Relaxed surfaces of Cu6PtO8 (Immm)

Miller indices refer to the conventional cell with roughly a = 5.7 Å, b = 5.8 Å, c = 10.3 Å. A slab's termination, or an adsorbate's site, needn't be the most stable one. Unless it was free, the lattice is the bulk crystal's, which may come from another functional.

A (011) slab (12 Cu, 16 O and 2 Pt atoms), relaxed in RPBE with the first 17 atoms held:
30
Lattice="5.8463 0 0 2.9232 6.0354 0 0 0 23.5036" pbc="T T F"
O 5.846 0.73 5.866
O 2.923 0.48 5.994
Cu 1.455 1.63 6.541
Cu 4.391 1.63 6.541
Cu 5.846 4.734 6.584
O 5.846 2.82 7.111
O 2.923 2.648 7.249
O 5.846 4.976 8.533
O 2.923 4.991 8.679
Cu 1.462 0.068 9.206
Cu 4.385 0.068 9.206
Pt 2.923 3.086 9.206
Cu 5.846 3.086 9.206
O 2.923 1.18 9.732
O 5.846 1.195 9.878
O 2.923 3.558 11.125
O 5.846 3.423 11.184
Cu 4.375 4.581 11.798
Cu 7.317 4.581 11.798
Cu 5.846 1.591 11.889
O 2.923 5.756 12.384
O 5.846 5.576 12.526
O 5.846 1.964 13.979
Pt 2.923 0.095 14.391
Cu 5.846 0.09 14.459
O 2.923 1.939 14.743
Cu 4.388 3.164 14.66
Cu 7.305 3.164 14.66
O 5.846 4.306 15.027
O 2.923 4.362 15.043

A (011) slab with H2O added as an adsorbate (12 Cu, 2 H, 17 O and 2 Pt atoms), relaxed in RPBE with the first 17 atoms held:
33
Lattice="5.8463 0 0 2.9232 6.0354 0 0 0 23.5036" pbc="T T F"
O 2.923 4.348 5.916
O 5.846 4.294 5.948
O 2.923 1.927 6.236
Cu 4.389 3.15 6.315
Cu 7.303 3.15 6.315
Cu 5.846 0.081 6.5
Pt 2.923 0.083 6.588
O 5.846 1.953 6.997
O 5.846 5.563 8.453
O 2.923 5.698 8.511
Cu 5.846 1.543 9.165
Cu 4.385 4.56 9.165
Cu 7.308 4.56 9.165
O 5.846 3.423 9.82
O 2.923 3.558 9.878
O 5.846 1.195 11.125
O 2.923 1.18 11.272
Cu 1.46 0.066 11.8
Cu 4.387 0.065 11.8
Pt 2.925 3.08 11.801
Cu 5.848 3.082 11.785
O 2.924 4.989 12.336
O 5.846 4.964 12.453
O 2.933 2.601 13.718
O 5.854 2.756 13.747
Cu 5.848 4.681 14.421
Cu 1.467 1.633 14.472
Cu 4.405 1.637 14.471
O 2.941 0.483 15.009
O 5.859 1.033 15.47
H 5.919 2.856 16.292
O 5.792 3.844 16.348
H 6.476 4.203 16.937

A (011) slab with H2O added as an adsorbate (12 Cu, 2 H, 17 O and 2 Pt atoms), relaxed in RPBE with the first 17 atoms held:
33
Lattice="5.8463 0 0 2.9232 6.0354 0 0 0 23.5036" pbc="T T F"
O 2.923 4.348 5.916
O 5.846 4.294 5.948
O 2.923 1.927 6.236
Cu 4.389 3.15 6.315
Cu 7.303 3.15 6.315
Cu 5.846 0.081 6.5
Pt 2.923 0.083 6.588
O 5.846 1.953 6.997
O 5.846 5.563 8.453
O 2.923 5.698 8.511
Cu 5.846 1.543 9.165
Cu 4.385 4.56 9.165
Cu 7.308 4.56 9.165
O 5.846 3.423 9.82
O 2.923 3.558 9.878
O 5.846 1.195 11.125
O 2.923 1.18 11.272
Cu 1.463 0.058 11.765
Cu 4.391 0.065 11.786
Pt 2.9 3.086 11.801
Cu 5.838 3.067 11.792
O 2.925 4.989 12.321
O 5.862 4.946 12.375
O 2.843 2.647 13.76
O 5.721 2.773 13.787
Cu 5.472 4.7 14.325
Cu 1.345 1.642 14.423
Cu 4.294 1.559 14.407
O 2.797 0.466 14.888
H 3.342 3.87 15.087
O 5.77 0.731 15.177
O 3.92 4.461 15.627
H 3.438 5.367 15.556

A (011) slab with NH3 added as an adsorbate (12 Cu, 3 H, 1 N, 16 O and 2 Pt atoms), relaxed in RPBE with the first 17 atoms held:
34
Lattice="5.8463 0 0 2.9232 6.0354 0 0 0 23.5036" pbc="T T F"
O 2.923 4.348 5.916
O 5.846 4.294 5.948
O 2.923 1.927 6.236
Cu 4.389 3.15 6.315
Cu 7.303 3.15 6.315
Cu 5.846 0.081 6.5
Pt 2.923 0.083 6.588
O 5.846 1.953 6.997
O 5.846 5.563 8.453
O 2.923 5.698 8.511
Cu 5.846 1.543 9.165
Cu 4.385 4.56 9.165
Cu 7.308 4.56 9.165
O 5.846 3.423 9.82
O 2.923 3.558 9.878
O 5.846 1.195 11.125
O 2.923 1.18 11.272
Cu 1.459 0.067 11.799
Cu 4.387 0.065 11.794
Pt 2.927 3.083 11.804
Cu 5.847 3.074 11.78
O 2.923 4.99 12.332
O 5.845 4.957 12.44
O 2.934 2.627 13.736
O 5.863 2.756 13.749
Cu 1.462 1.608 14.43
Cu 4.415 1.623 14.44
Cu 5.904 4.676 14.385
O 2.939 0.493 14.96
O 5.859 0.857 15.333
N 6.118 4.155 16.33
H 6.06 3.144 16.494
H 7.031 4.505 16.631
H 5.407 4.645 16.876

A (011) slab with NH3 added as an adsorbate (12 Cu, 3 H, 1 N, 16 O and 2 Pt atoms), relaxed in RPBE with the first 17 atoms held:
34
Lattice="5.8463 0 0 2.9232 6.0354 0 0 0 23.5036" pbc="T T F"
O 2.923 4.348 5.916
O 5.846 4.294 5.948
O 2.923 1.927 6.236
Cu 4.389 3.15 6.315
Cu 7.303 3.15 6.315
Cu 5.846 0.081 6.5
Pt 2.923 0.083 6.588
O 5.846 1.953 6.997
O 5.846 5.563 8.453
O 2.923 5.698 8.511
Cu 5.846 1.543 9.165
Cu 4.385 4.56 9.165
Cu 7.308 4.56 9.165
O 5.846 3.423 9.82
O 2.923 3.558 9.878
O 5.846 1.195 11.125
O 2.923 1.18 11.272
Cu 1.462 0.061 11.774
Cu 4.389 0.066 11.797
Pt 2.909 3.085 11.803
Cu 5.844 3.072 11.787
O 2.926 4.99 12.322
O 5.851 4.951 12.409
O 2.88 2.65 13.745
O 5.764 2.772 13.77
Cu 1.384 1.643 14.414
Cu 4.341 1.578 14.39
Cu 5.535 4.696 14.353
O 2.857 0.497 14.906
O 5.802 0.747 15.201
H 3.668 5.208 15.846
N 4.425 4.514 16.036
H 4.018 3.598 16.234
H 4.941 4.833 16.857
